Relaxed structures from a DFT study of interstitial H in amorphous In-Ga-Zn oxide (In:Ga:Zn = 1:1:2)

They can include metastable forms and reference structures, such as a clean host or a free molecule. Learned potentials proposed many of the starting structures, and made any amorphous part.

A periodic cell (Ga18HIn18O90Zn36, charge -1), relaxed in HSE06:
163
Lattice="12.7258 0 0 0 12.7258 0 0 0 12.7258" pbc="T T T"
Zn 6.221 10.222 0.024
O 7.248 11.799 0.043
O 4.421 4.193 0.12
In 6.53 5.955 0.068
Zn 10.812 7.289 0.129
In 3.586 2.271 0.205
Ga 0.695 8.872 0.268
O 12.503 1.046 0.417
O 9.939 2.462 0.429
O 10.004 12.223 0.386
Zn 0.768 5.591 0.597
O 7.651 7.713 0.571
O 12.376 10.357 0.753
O 2.331 8.479 0.877
Ga 8.333 3.146 1.018
O 12.592 7.36 0.98
O 7.059 1.814 1.132
In 1.052 12.165 1.135
O 12.278 4.293 1.328
O 2.298 1.182 1.428
Zn 8.518 11.57 1.544
O 2.558 5.537 1.584
Zn 3.585 9.731 1.599
O 9.532 9.72 1.635
Zn 10.814 0.875 1.676
Zn 0.438 2.513 1.783
O 5.622 9.685 1.851
O 5.623 5.891 2
Ga 8.807 8.055 2.005
Ga 4.199 4.697 2.069
O 10.263 6.871 2.103
O 4.418 2.864 2.375
Zn 10.709 4.922 2.387
Zn 2.375 7.263 2.438
O 5.077 12.56 2.418
O 8.916 4.059 2.522
O 2.452 11.05 2.477
In 11.209 10.619 2.576
Zn 5.933 1.529 2.749
Zn 3.228 0.121 2.933
Zn 12.052 7.448 2.889
In 5.75 7.76 2.889
O 11.682 1.938 3.031
O 12.722 12.045 2.965
Ga 5.803 11.066 3.132
O 10.013 12.242 3.088
O 3.768 8.273 3.243
O 7.548 11.5 3.264
O 1.498 2.85 3.487
O 7.739 7.878 3.459
O 11.945 9.117 3.777
O 1.024 6.802 3.898
Ga 3.328 2.753 3.998
O 3.512 4.702 4.014
H 4.01 1.236 4.08
Ga 8.016 3.74 4.061
Zn 0.266 1.02 4.241
O 7.116 2.114 4.152
In 1.132 4.728 4.217
O 11.616 4.801 4.183
In 1.141 10.768 4.252
Ga 8.926 11.687 4.428
Zn 10.967 2.914 4.509
O 5.217 10.44 4.726
O 1.951 12.723 4.684
O 7.061 5.009 4.895
O 5.574 7.388 5.07
O 9.221 3.047 5.34
Zn 4.41 5.822 5.342
In 7.684 6.952 5.349
In 3.994 8.822 5.307
O 1.949 9.238 5.368
O 9.419 10.244 5.436
Zn 11.015 5.806 5.694
Ga 1.341 7.49 5.692
O 12.386 10.873 5.744
Ga 7.96 1.704 5.817
O 9.754 7.232 5.796
In 11.208 9.142 5.838
O 8.788 0.073 5.934
O 12.038 1.909 5.882
O 3.056 2.434 5.859
Ga 2.907 0.616 6.132
O 1.24 4.692 6.263
O 2.999 7.053 6.407
O 12.375 7.367 6.412
Zn 5.623 11.171 6.461
O 4.626 0.058 6.594
Zn 6.465 4.077 6.601
Zn 10.639 1.104 6.896
O 6.626 2.173 6.962
Zn 0.016 3.354 7.047
O 4.798 4.898 6.973
O 11.072 4.57 7.339
O 4.422 9.707 7.252
In 2.96 3.88 7.358
O 7.481 7.474 7.393
In 9.131 11.003 7.377
Zn 0.237 11.667 7.363
O 1.919 12.708 7.539
O 7.987 4.842 7.595
O 7.061 10.501 7.632
Zn 9.347 7.652 7.742
Zn 6.13 8.763 7.81
Ga 5.377 1.147 7.877
O 9.253 2.014 7.917
O 10.332 9.35 7.95
O 11.1 12.238 7.853
Ga 9.461 3.853 8.049
Zn 11.989 6.242 8.121
Zn 3.507 6.751 8.356
O 4.045 2.192 8.548
O 1.273 2.933 8.493
In 2.903 10.321 8.456
O 0.897 10.326 8.65
In 6.752 5.914 8.921
O 5.311 7.405 8.983
O 6.345 0.209 9.093
Zn 8.087 1.065 9.178
O 3.209 4.981 9.2
O 0.746 6.098 9.164
O 10.475 6.969 9.2
In 2.315 1.161 9.303
O 8.86 11.894 9.318
O 2.974 8.452 9.619
Zn 6.973 11.145 9.572
Ga 10.669 12.258 9.629
O 3.393 11.9 9.777
O 9.367 4.106 9.895
Zn 10.952 8.928 9.861
Zn 4.368 3.584 10.045
O 6.134 4.231 9.975
In 1.35 4.324 10.156
O 0.649 0.332 10.259
Ga 9.635 5.841 10.445
Zn 1.384 7.436 10.351
O 11.331 10.832 10.55
O 10.753 1.069 10.572
O 7.939 6.608 10.561
In 0.719 10.94 10.607
In 4.762 8.519 10.737
Zn 7.683 3.507 10.802
O 6.723 9.574 10.754
O 2.82 2.633 10.967
O 7.735 1.535 11.153
O 12.591 3.27 11.226
O 0.394 8.87 11.177
Ga 12.421 1.465 11.324
Zn 8.135 8.36 11.45
O 1.672 5.859 11.643
Ga 3.73 11.801 11.575
O 10.055 8.687 11.659
O 10.612 5.651 11.943
Zn 9.435 0.948 11.962
O 4.925 6.953 12.015
O 4.407 10.169 12.069
O 4.721 0.594 12.151
O 2 11.457 12.171
Ga 6.566 0.723 12.424
Zn 11.164 3.866 12.387
Zn 3.425 5.814 12.356
Zn 10.582 10.471 12.41
O 7.755 4.379 12.55

A periodic cell (Ga18HIn18O90Zn36, charge -1), relaxed in r2SCAN:
163
Lattice="12.7258 0 0 0 12.7258 0 0 0 12.7258" pbc="T T T"
In 6.577 5.995 0.019
In 3.504 2.218 0.101
Zn 6.306 10.249 0.071
O 4.374 4.095 0.153
Zn 10.807 7.263 0.155
Ga 0.677 8.866 0.235
O 7.172 11.924 0.273
O 12.48 1.056 0.372
O 9.916 2.445 0.428
O 10.006 12.21 0.389
Zn 0.769 5.565 0.538
O 7.666 7.721 0.624
O 2.342 8.448 0.762
O 12.363 10.345 0.752
O 12.607 7.335 0.947
Ga 8.323 3.18 1.024
In 0.99 12.138 1.057
O 6.965 1.938 1.158
O 12.294 4.293 1.344
O 2.254 1.184 1.399
Zn 3.62 9.728 1.42
O 2.573 5.557 1.454
Zn 8.52 11.602 1.614
Zn 10.775 0.891 1.654
Zn 0.421 2.491 1.739
O 9.506 9.741 1.677
O 5.596 5.885 1.936
O 5.635 9.743 1.877
Ga 4.182 4.67 2.01
O 10.268 6.881 2.115
Ga 8.804 8.068 2.068
O 2.42 10.986 2.345
Zn 10.707 4.933 2.37
Zn 2.388 7.259 2.351
O 8.933 4.082 2.523
O 4.406 2.806 2.563
In 11.193 10.643 2.592
Zn 3.146 0.06 2.8
Zn 6.011 1.57 2.848
Zn 12.044 7.474 2.847
O 5.004 12.682 2.791
In 5.757 7.761 2.878
O 0.003 12.09 2.942
O 11.655 1.956 2.984
O 10.001 12.277 3.095
O 3.753 8.255 3.202
Ga 5.791 11.086 3.193
O 7.522 11.585 3.33
O 1.429 2.817 3.486
O 7.734 7.889 3.52
O 0.985 6.824 3.798
O 11.983 9.135 3.763
O 3.35 4.811 3.892
Ga 3.232 2.919 3.974
Ga 8.066 3.786 4.091
In 1.001 4.752 4.137
Zn 0.263 1.008 4.197
O 7.229 2.129 4.204
O 11.552 4.809 4.188
In 1.159 10.75 4.166
O 2.094 0.01 4.518
Zn 10.945 2.889 4.474
Ga 8.929 11.721 4.463
O 5.265 10.343 4.745
O 7.07 5.038 4.891
O 5.537 7.327 5.054
Zn 4.291 5.839 5.23
In 3.982 8.774 5.298
O 1.939 9.257 5.339
O 9.277 3.143 5.403
O 9.428 10.249 5.437
In 7.627 6.991 5.46
Ga 1.29 7.525 5.575
O 3.36 2.259 5.651
Zn 10.927 5.815 5.692
O 12.398 10.935 5.67
O 12.033 1.849 5.812
In 11.226 9.171 5.841
Ga 8.055 1.75 5.907
O 9.708 7.257 5.865
O 8.879 0.105 5.967
Ga 3.018 0.475 6.042
O 1.26 4.481 6.158
O 2.879 6.971 6.315
O 12.354 7.347 6.35
Zn 5.71 11.033 6.48
Zn 6.468 4.053 6.554
O 4.707 12.659 6.56
O 4.705 4.691 6.689
Zn 10.667 1.038 6.864
O 6.651 2.162 6.995
Zn 12.678 3.294 7.007
In 2.942 3.688 7.24
O 4.433 9.607 7.217
O 11.098 4.583 7.339
Zn 0.283 11.655 7.311
O 1.906 0.031 7.408
In 9.147 10.983 7.41
H 4.932 5.977 7.548
O 7.971 4.846 7.564
O 7.487 7.549 7.564
O 7.104 10.462 7.683
Ga 5.412 1.065 7.835
Zn 9.365 7.712 7.817
O 9.262 2.012 7.873
O 11.158 12.213 7.856
Ga 9.465 3.863 8.005
O 10.423 9.356 7.972
Zn 12.035 6.264 8.093
Zn 6.006 8.707 8.104
O 5.039 6.711 8.244
O 4.034 2.108 8.441
O 1.216 2.836 8.422
Zn 2.961 6.644 8.352
In 2.97 10.141 8.52
O 0.939 10.307 8.587
In 6.83 5.906 8.997
O 0.921 6.153 8.99
O 6.349 0.201 9.125
O 3.176 4.79 9.085
In 2.304 1.08 9.234
Zn 8.086 1.075 9.167
O 10.55 6.958 9.223
O 8.886 11.941 9.321
O 2.95 8.278 9.608
Zn 7.003 11.131 9.602
Ga 10.697 12.279 9.625
O 3.355 11.86 9.749
Zn 4.396 3.505 9.935
O 9.364 4.118 9.86
Zn 11.071 8.909 9.906
O 6.148 4.179 9.979
In 1.359 4.25 10.071
O 0.595 0.322 10.193
Zn 1.365 7.399 10.427
Ga 9.681 5.831 10.458
In 0.73 10.936 10.54
O 10.718 1.109 10.558
O 7.98 6.625 10.626
In 4.914 8.603 10.62
O 11.337 10.85 10.566
Zn 7.712 3.478 10.799
O 2.813 2.567 10.866
O 7.001 9.77 10.999
O 0.328 8.849 11.128
O 7.727 1.53 11.172
O 12.59 3.283 11.212
Ga 12.401 1.474 11.274
Zn 8.225 8.401 11.521
Ga 3.751 11.755 11.543
O 1.667 5.782 11.568
O 10.141 8.664 11.697
O 4.968 6.877 11.806
O 10.668 5.623 11.95
Zn 9.411 0.907 11.957
O 4.436 10.159 12.137
O 1.996 11.439 12.12
O 4.697 0.564 12.168
Zn 3.456 5.808 12.275
Zn 11.158 3.828 12.409
Zn 10.565 10.47 12.409
Ga 6.537 0.793 12.461
O 7.816 4.408 12.517

A periodic cell (Ga18HIn18O90Zn36, charge -1), relaxed in HSE06:
163
Lattice="12.7258 0 0 0 12.7258 0 0 0 12.7258" pbc="T T T"
In 3.483 2.197 0.065
In 6.576 6.012 0.052
Zn 10.805 7.262 0.148
Zn 6.293 10.282 0.073
O 4.336 4.059 0.178
Ga 0.679 8.875 0.238
O 7.146 11.955 0.332
O 12.495 1.054 0.373
O 9.907 2.458 0.421
O 9.999 12.212 0.381
Zn 0.776 5.579 0.544
O 7.69 7.704 0.623
O 2.328 8.46 0.791
O 12.369 10.354 0.753
O 12.603 7.347 0.942
Ga 8.319 3.191 1.021
In 1.002 12.144 1.062
O 6.953 1.964 1.153
O 12.282 4.302 1.324
O 2.271 1.184 1.391
Zn 3.621 9.724 1.436
O 2.576 5.565 1.458
Zn 10.78 0.887 1.645
Zn 8.53 11.589 1.619
Zn 0.399 2.507 1.744
O 9.515 9.734 1.687
O 5.575 5.888 1.94
O 5.632 9.742 1.885
Ga 4.17 4.66 2.018
O 10.267 6.886 2.112
Ga 8.805 8.068 2.075
O 2.42 10.999 2.344
Zn 10.702 4.94 2.368
Zn 2.392 7.258 2.366
O 8.93 4.081 2.521
O 4.409 2.825 2.615
In 11.203 10.639 2.581
Zn 3.16 0.061 2.797
Zn 5.999 1.583 2.844
Zn 12.041 7.487 2.841
O 5.016 12.678 2.833
In 5.748 7.756 2.89
O 0.009 12.081 2.939
O 11.651 1.947 2.984
O 10.012 12.259 3.09
O 3.763 8.252 3.207
Ga 5.805 11.079 3.204
O 7.538 11.559 3.345
O 1.42 2.839 3.481
O 7.721 7.876 3.514
O 0.972 6.817 3.8
O 11.96 9.14 3.763
O 3.321 4.827 3.898
Ga 3.214 2.943 3.992
Ga 8.069 3.786 4.089
Zn 0.264 1.013 4.198
O 7.228 2.137 4.195
In 0.992 4.758 4.157
O 11.551 4.81 4.186
In 1.169 10.769 4.166
O 2.097 0.014 4.518
Zn 10.952 2.89 4.478
Ga 8.944 11.719 4.462
O 5.28 10.324 4.749
O 7.094 5.041 4.9
O 5.528 7.318 5.047
Zn 4.263 5.845 5.248
In 3.988 8.773 5.298
O 1.953 9.252 5.282
O 9.272 3.128 5.391
O 9.453 10.266 5.449
In 7.614 6.993 5.456
Ga 1.283 7.545 5.56
O 3.334 2.26 5.654
Zn 10.911 5.808 5.694
O 12.435 10.907 5.683
O 12.025 1.851 5.815
O 9.694 7.251 5.849
In 11.233 9.181 5.839
Ga 8.046 1.745 5.883
O 8.879 0.109 5.957
Ga 3.015 0.479 6.045
O 1.258 4.47 6.16
O 2.86 6.987 6.314
O 12.352 7.365 6.343
Zn 5.694 11.025 6.487
Zn 6.464 4.05 6.55
O 4.7 12.661 6.558
O 4.687 4.66 6.67
Zn 10.653 1.035 6.864
O 6.653 2.151 6.978
Zn 12.675 3.29 7.013
In 2.93 3.674 7.242
O 4.42 9.599 7.213
O 11.086 4.586 7.338
Zn 0.303 11.647 7.323
O 1.892 0.07 7.403
In 9.142 10.979 7.407
H 4.929 5.924 7.548
O 7.477 7.549 7.542
O 7.959 4.838 7.578
O 7.11 10.47 7.679
Ga 5.416 1.062 7.826
Zn 9.357 7.71 7.793
O 9.267 2.019 7.883
O 11.174 12.216 7.85
Ga 9.455 3.864 8.011
O 10.41 9.361 7.96
Zn 12.035 6.269 8.087
Zn 6.01 8.712 8.132
O 5.045 6.663 8.223
O 4.032 2.093 8.434
O 1.215 2.837 8.428
Zn 2.972 6.638 8.351
In 3.006 10.099 8.568
O 0.988 10.316 8.601
In 6.828 5.91 8.995
O 0.902 6.136 9.008
O 6.354 0.2 9.111
O 3.161 4.777 9.07
In 2.302 1.077 9.225
Zn 8.088 1.07 9.163
O 10.545 6.965 9.206
O 8.904 11.946 9.298
O 2.951 8.245 9.619
Zn 7.017 11.128 9.6
Ga 10.71 12.276 9.611
O 3.357 11.843 9.75
Zn 4.396 3.502 9.902
O 9.356 4.128 9.861
Zn 11.048 8.918 9.895
O 6.145 4.183 9.967
In 1.358 4.248 10.067
O 0.614 0.319 10.203
Ga 9.679 5.843 10.441
Zn 1.361 7.387 10.434
In 0.74 10.938 10.541
O 11.355 10.851 10.55
O 10.735 1.089 10.563
O 7.988 6.64 10.595
In 4.944 8.579 10.617
O 2.813 2.553 10.848
Zn 7.7 3.496 10.81
O 7.067 9.831 11.045
O 0.354 8.861 11.137
O 7.72 1.535 11.176
O 12.598 3.271 11.201
Ga 12.413 1.466 11.275
Zn 8.227 8.402 11.519
Ga 3.75 11.745 11.541
O 1.677 5.764 11.568
O 10.148 8.673 11.691
O 4.976 6.87 11.827
O 10.652 5.629 11.935
Zn 9.416 0.922 11.951
O 4.437 10.152 12.123
O 1.994 11.452 12.12
O 4.697 0.559 12.161
Zn 3.463 5.793 12.289
Zn 11.162 3.837 12.384
Zn 10.582 10.48 12.396
Ga 6.534 0.808 12.471
O 7.787 4.422 12.53
